Hexagonal Mo4InAlC2 from first principles

This crystal was derived from V4InAlC2 (P-6m2; itself a constructed crystal) by replacing V by Mo.

Method
VASP relaxed the cell in r2SCAN, with PBE PAW potentials (C, Al, Mo_sv, In_d), a 520 eV cutoff, Gaussian smearing of 0.1 eV. That geometry also served for the hybrid HSE06 (VASP) and RPA@r2SCAN (VASP). A copy was also relaxed with the machine-learned potential PET-OMat-S.

Computing times, on virtual CPUs of a shared Intel Xeon server
Method | k-points | One run
r2SCAN (VASP) | 16×16×3 | not given
r2SCAN (GPAW) | 16×16×3 | 2.1 min on 8 CPUs
MS2 (GPAW) | 16×16×3 | 7.5 min on 2 CPUs
HSE06 (VASP) | 16×16×4 | not given
N12-SX (VASP) | 16×16×4 | not given
RPA@r2SCAN (VASP) | n/a | not given
PET-OMat-S | n/a | under 1 s on 1 CPU
One run is the wall time to compute the 8-atom cell from scratch, at fixed geometry with those k-points, plus any analysis of its bands, orbitals and charges, which differs between methods. HSE06 (VASP) takes its exact exchange from every second k-point along each axis. N12-SX (VASP) takes its exact exchange from every second k-point along each axis. The RPA's time for a cell covers about twenty starts of its program, on the primitive cell and several k-meshes, which count as one run.

The formation energy's elemental references include diamond-cubic C. The RPA's numerical error is about 5 meV per atom in a crystal with a clear gap and 15 in one without, or at times three times that, so it doesn't resolve smaller differences. HSE06 tends to make a metal's bands too wide and its moments too large, so a GGA is often nearer to measurement. The density of states is a broadened average over interpolated bands, and can be 20% or more from the value at the Fermi level itself.

Properties
Formation energy (eV/atom): r2SCAN gives −0.119, RPA@r2SCAN gives −0.107, PET-OMat-S gives −0.115
Volume per atom (Å³): r2SCAN gives 13.92, PET-OMat-S gives 14.09
Bulk modulus (GPa): PET-OMat-S gives 177
Density of states at E_F (states/eV per atom): r2SCAN gives 0.53, HSE06 gives 0.41

It has no band gap in r2SCAN, and the states at the Fermi level are mainly Mo d. It has none in HSE06 or N12-SX either.

Stability
At 0 K, PET-OMat-S finds no imaginary vibration in a supercell of 32 atoms.

Structure
data_Mo4InAlC2
_symmetry_space_group_name_H-M 'P-6m2'
_symmetry_Int_Tables_number 187
_cell_length_a 3.062
_cell_length_b 3.062
_cell_length_c 13.722
_cell_angle_alpha 90
_cell_angle_beta 90
_cell_angle_gamma 120
loop_
_atom_site_label
_atom_site_fract_x
_atom_site_fract_y
_atom_site_fract_z
C1 0.3333 0.6667 0.2585
Al1 0 0 0.5
Mo1 0.6667 0.3333 0.3446
Mo2 0 0 0.1742
In1 0.6667 0.3333 0